Relaxed point defects in TiBiSc3Te3Rh4 (P-43m)

Each is one defect in a periodic cell, named by the atoms that it adds and removes. Nearby atoms may have rearranged, and its site needn't be the most stable one. Unless it was free, the lattice is the bulk crystal's, which may come from another functional.

One interstitial H atom (Bi9HRh36Sc27Te27Ti9, charge +1), loosely relaxed in r2SCAN+rVV10:
109
Lattice="0 -6.244 -12.488 -12.488 0 6.244 -6.244 12.488 0" pbc="T T T"
Rh -4.765 1.474 -11.01
Rh -7.717 4.765 -11.013
Sc -6.239 -3.123 -9.371
Bi -3.12 -3.122 -9.367
Sc -9.361 0.002 -9.367
Te -6.239 0.002 -9.369
Sc -3.119 -0.003 -9.364
Bi -9.364 3.126 -9.371
Sc -6.241 3.121 -9.366
Sc -9.365 6.243 -9.366
Te -6.239 6.246 -9.368
Rh -7.715 -4.771 -7.728
Rh -11 -1.478 -7.72
Rh -4.763 -1.476 -7.722
Rh -7.715 1.479 -7.723
Rh -11.012 4.771 -7.718
Rh -4.754 4.77 -7.714
Rh -7.716 7.715 -7.716
Sc -9.354 -3.128 -6.29
Te -6.235 -3.12 -6.254
Ti -6.233 0.01 -6.255
Te -15.605 6.246 -6.255
Te -12.481 -3.119 -6.247
Sc -3.119 -3.123 -6.242
Te -15.603 0 -6.235
Ti -12.48 0 -6.237
Te -9.36 0.01 -6.248
Te -3.113 -0.006 -6.245
Sc -15.61 3.12 -6.238
Te -12.483 3.129 -6.241
Sc -9.362 3.128 -6.245
Te -6.236 3.126 -6.244
Sc -3.112 3.093 -6.24
Ti -12.488 6.244 -6.245
Te -9.365 6.249 -6.243
Ti -6.239 6.245 -6.243
Rh -11.002 -4.764 -4.772
Rh -13.957 -1.482 -4.764
Rh -7.698 -1.462 -4.785
Rh -1.468 -1.482 -4.769
Rh -11.005 1.484 -4.765
Rh -4.759 1.473 -4.769
Rh -13.966 4.77 -4.761
Rh -7.713 4.775 -4.77
Rh -11.018 7.721 -4.761
Bi -9.406 -3.007 -3.238
Sc -15.637 6.215 -3.157
Sc -12.499 -3.125 -3.119
Sc -6.238 -3.109 -3.135
Te -12.479 0.005 -3.126
Sc -9.354 0.049 -3.118
Te -6.234 0.011 -3.124
Sc -3.116 -0.003 -3.12
Bi -15.604 3.115 -3.119
Sc -12.487 3.124 -3.117
Bi -9.361 3.148 -3.123
Sc -6.237 3.128 -3.122
Bi -3.111 3.118 -3.115
Te -6.234 6.249 -3.119
Te -12.499 6.256 -3.114
Sc -9.366 6.253 -3.119
Bi -9.358 9.371 -3.124
Sc -6.238 9.364 -3.119
H -15.679 7.891 -1.642
Rh -11 -1.474 -1.483
Rh -4.774 -1.485 -1.479
Rh -13.957 1.468 -1.471
Rh -7.716 1.484 -1.478
Rh -1.468 1.464 -1.47
Rh -11.021 4.78 -1.464
Rh -4.759 4.768 -1.473
Rh -14.07 7.739 -1.497
Rh -7.717 7.72 -1.476
Te -12.479 -3.123 -0.003
Ti -12.483 -0.005 0.002
Te -9.357 0.011 -0.004
Ti -6.243 0 -0.002
Te -3.12 -0.003 -0.002
Te -12.477 3.112 0
Sc -9.363 3.127 -0.001
Te -6.235 3.126 -0.002
Sc -3.118 3.118 0.004
Ti -12.483 6.229 0.017
Te -9.357 6.249 -0.002
Ti -6.24 6.245 0.001
Sc -15.635 9.4 0.029
Te -12.498 9.358 -0.009
Sc -9.367 9.363 -0.002
Te -6.239 9.367 0
Ti -6.242 12.483 0.002
Te -15.6 6.169 0.077
Rh -11.006 1.467 1.475
Rh -4.767 1.47 1.472
Rh -13.932 4.744 1.499
Rh -7.715 4.769 1.472
Rh -17.24 7.712 1.477
Rh -11.021 7.709 1.469
Rh -13.965 11.004 1.472
Te -12.48 -0.003 3.121
Sc -9.364 -0.003 3.121
Te -6.239 -0.001 3.116
Sc -12.473 3.108 3.133
Bi -9.357 3.126 3.105
Te -12.477 6.246 3.133
Bi -15.601 9.366 3.132
Sc -12.486 9.364 3.126
Sc -15.599 6.241 3.154
Rh -13.957 7.716 4.779
Rh -17.253 11.009 4.77

One interstitial H atom (Bi9HRh36Sc27Te27Ti9, charge -1), relaxed in r2SCAN+rVV10:
109
Lattice="0 -6.244 -12.488 -12.488 0 6.244 -6.244 12.488 0" pbc="T T T"
Rh -4.763 1.473 -11.018
Rh -7.719 4.758 -11.016
Sc -6.237 -3.132 -9.379
Bi -3.115 -3.117 -9.375
Sc -9.362 -0.006 -9.361
Te -6.234 0.004 -9.371
Sc -3.115 0.011 -9.372
Bi -9.36 3.12 -9.374
Sc -6.238 3.122 -9.369
Sc -9.359 6.24 -9.371
Te -6.234 6.237 -9.365
Rh -7.691 -4.794 -7.753
Rh -11.002 -1.482 -7.711
Rh -4.75 -1.467 -7.736
Rh -7.714 1.478 -7.725
Rh -11.005 4.758 -7.727
Rh -4.76 4.773 -7.728
Rh -7.716 7.715 -7.721
Te -6.203 -3.108 -6.28
Te -9.363 -0.009 -6.253
Te -12.476 3.115 -6.257
Te -6.233 3.128 -6.253
Te -15.611 6.219 -6.267
Te -9.354 6.23 -6.258
Te -12.463 -3.121 -6.247
Sc -3.11 -3.13 -6.245
Te -0.003 -3.117 -6.238
Ti -12.477 -0.01 -6.241
Ti -6.238 0.016 -6.246
Te -3.118 0.007 -6.248
Sc -15.605 3.108 -6.248
Sc -9.362 3.113 -6.246
Ti -6.239 6.243 -6.249
Ti -12.5 6.254 -6.232
Sc -9.228 -3.247 -6.097
Rh -11.05 -4.785 -4.764
Rh -13.957 -1.477 -4.771
Rh -1.487 -1.479 -4.759
Rh -7.7 -1.419 -4.778
Rh -11.007 1.471 -4.768
Rh -4.763 1.48 -4.767
Rh -13.95 4.735 -4.783
Rh -7.712 4.758 -4.77
Rh -10.979 7.696 -4.791
H -14.154 8.034 -4.612
Sc -15.53 6.341 -3.205
Sc -12.622 9.252 -3.246
Sc -12.502 -3.124 -3.12
Bi -9.424 -3.061 -3.059
Te -12.488 0.007 -3.118
Sc -9.361 0.019 -3.122
Te -6.231 -0.006 -3.115
Sc -3.127 -0.004 -3.119
Sc -12.485 3.112 -3.126
Bi -9.357 3.126 -3.122
Sc -6.239 3.115 -3.122
Bi -3.112 3.123 -3.123
Bi -15.606 3.151 -3.129
Te -12.466 6.222 -3.121
Sc -9.357 6.241 -3.128
Te -6.239 6.24 -3.124
Bi -9.395 9.364 -3.125
Sc -6.256 9.359 -3.122
Rh -4.774 -1.486 -1.481
Rh -13.969 1.487 -1.475
Rh -7.717 1.474 -1.47
Rh -1.474 1.47 -1.472
Rh -11.003 4.759 -1.472
Rh -4.763 4.764 -1.476
Rh -7.722 7.711 -1.478
Rh -11.043 -1.445 -1.441
Rh -13.968 7.706 -1.44
Ti -12.507 0.019 0.023
Te -9.367 0.009 0.006
Ti -6.245 -0.013 -0.007
Te -3.122 -0.011 -0.011
Sc -15.61 3.126 -0.003
Te -12.481 3.125 0.003
Sc -9.361 3.119 0.014
Te -6.233 3.119 -0.002
Sc -3.111 3.116 -0.002
Te -15.613 6.24 -0.007
Ti -12.49 6.239 0.01
Te -9.36 6.238 0.001
Ti -6.242 6.239 -0.001
Sc -15.614 9.363 0.019
Te -12.481 9.363 -0.02
Sc -9.373 9.358 -0.007
Te -6.242 9.363 -0.007
Ti -6.254 12.481 0.002
Rh -11.011 1.482 1.493
Rh -4.756 1.467 1.467
Rh -13.962 4.764 1.479
Rh -7.712 4.761 1.478
Rh -17.261 7.713 1.478
Rh -11.009 7.71 1.474
Rh -13.961 11.002 1.47
Te -12.486 -0.003 3.125
Sc -9.357 -0.003 3.114
Sc -12.479 3.121 3.135
Sc -15.606 6.24 3.119
Te -12.474 6.234 3.126
Bi -15.606 9.363 3.12
Sc -12.485 9.356 3.114
Te -12.469 12.474 3.107
Bi -9.353 3.124 3.156
Rh -13.958 7.708 4.761
Rh -17.258 10.998 4.759
Te -15.602 6.243 6.239

One interstitial H atom (Bi9HRh36Sc27Te27Ti9, atomic moments summing to 0.8 μB), relaxed in r2SCAN+rVV10:
109
Lattice="0 -6.244 -12.488 -12.488 0 6.244 -6.244 12.488 0" pbc="T T T"
Rh -4.767 1.486 -11.021
Rh -7.722 4.77 -11.015
Sc -6.236 -3.118 -9.406
Bi -3.118 -3.11 -9.387
Te -6.238 0.013 -9.385
Sc -3.11 0.025 -9.382
Bi -9.361 3.127 -9.371
Sc -6.245 3.129 -9.368
Sc -9.369 6.247 -9.368
Te -6.249 6.249 -9.363
Rh -4.73 -1.437 -7.762
Rh -7.706 -4.771 -7.729
Rh -10.998 -1.472 -7.709
Rh -7.711 1.478 -7.725
Rh -11.009 4.761 -7.723
Rh -4.772 4.774 -7.716
Rh -7.728 7.717 -7.716
Te -6.128 -3.128 -6.36
Ti -6.222 0.02 -6.268
Ti -12.489 -6.235 -6.237
Te -12.481 -3.114 -6.241
Sc -9.349 -3.149 -6.23
Sc -3.094 -3.117 -6.249
Ti -12.48 0.003 -6.241
Te -9.344 -0.002 -6.243
Te -3.112 0.015 -6.25
Sc -15.609 3.129 -6.24
Te -12.478 3.123 -6.24
Sc -9.364 3.118 -6.244
Te -6.242 3.133 -6.247
Ti -12.487 6.24 -6.245
Te -9.361 6.239 -6.248
Ti -6.249 6.248 -6.236
Te -15.601 6.26 -6.238
Te -6.257 9.366 -6.221
Rh -11.017 -4.764 -4.751
Rh -13.959 -1.465 -4.775
Rh -7.665 -1.526 -4.824
Rh -1.487 -1.465 -4.754
Rh -11 1.465 -4.763
Rh -4.769 1.479 -4.774
Rh -13.961 4.769 -4.767
Rh -7.722 4.762 -4.764
Rh -11.005 7.714 -4.78
H -7.85 -3.241 -4.635
Sc -12.533 -3.113 -3.108
Te -12.49 0.013 -3.113
Sc -9.373 -0.029 -3.116
Te -6.248 -0.005 -3.141
Sc -3.129 0.007 -3.118
Bi -15.611 3.14 -3.124
Sc -12.486 3.128 -3.12
Bi -9.365 3.122 -3.123
Sc -6.246 3.12 -3.123
Bi -3.119 3.13 -3.125
Sc -9.37 6.247 -3.122
Te -6.25 6.247 -3.118
Sc -15.615 6.25 -3.116
Te -12.491 6.259 -3.125
Sc -12.506 9.337 -3.136
Bi -9.372 9.373 -3.125
Sc -6.25 9.373 -3.111
Bi -9.486 -3.114 -2.999
Rh -4.783 -1.476 -1.485
Rh -13.969 1.5 -1.475
Rh -7.729 1.462 -1.485
Rh -1.476 1.479 -1.47
Rh -11.015 4.773 -1.478
Rh -4.77 4.769 -1.477
Rh -13.983 7.723 -1.466
Rh -7.726 7.723 -1.474
Rh -11.072 -1.441 -1.411
Ti -12.513 0.036 0.03
Te -9.375 0.014 0.012
Ti -6.253 -0.004 -0.005
Te -3.124 0.001 -0.009
Sc -15.613 3.133 0.003
Te -12.486 3.139 0.003
Sc -9.37 3.127 -0.001
Te -6.246 3.121 -0.018
Sc -3.122 3.126 -0.006
Te -15.617 6.251 0.01
Ti -12.495 6.251 0.001
Te -9.367 6.251 -0.003
Ti -6.245 6.251 -0.006
Te -12.494 9.372 -0.001
Sc -9.375 9.37 -0.003
Te -6.244 9.376 -0.004
Sc -15.627 9.373 0.054
Rh -11.014 1.495 1.492
Rh -4.77 1.473 1.462
Rh -13.964 4.775 1.481
Rh -7.715 4.77 1.466
Rh -17.263 7.718 1.495
Rh -11.016 7.72 1.474
Rh -13.968 11.016 1.482
Te -12.485 0.011 3.129
Sc -9.366 0.012 3.129
Te -6.234 0 3.115
Sc -12.485 3.132 3.134
Bi -9.353 3.136 3.123
Sc -15.612 6.249 3.13
Te -12.48 6.25 3.127
Sc -9.364 6.249 3.121
Bi -15.608 9.378 3.14
Sc -12.488 9.366 3.124
Rh -13.958 7.722 4.774
Rh -17.255 11.024 4.777
Te -15.609 6.252 6.238
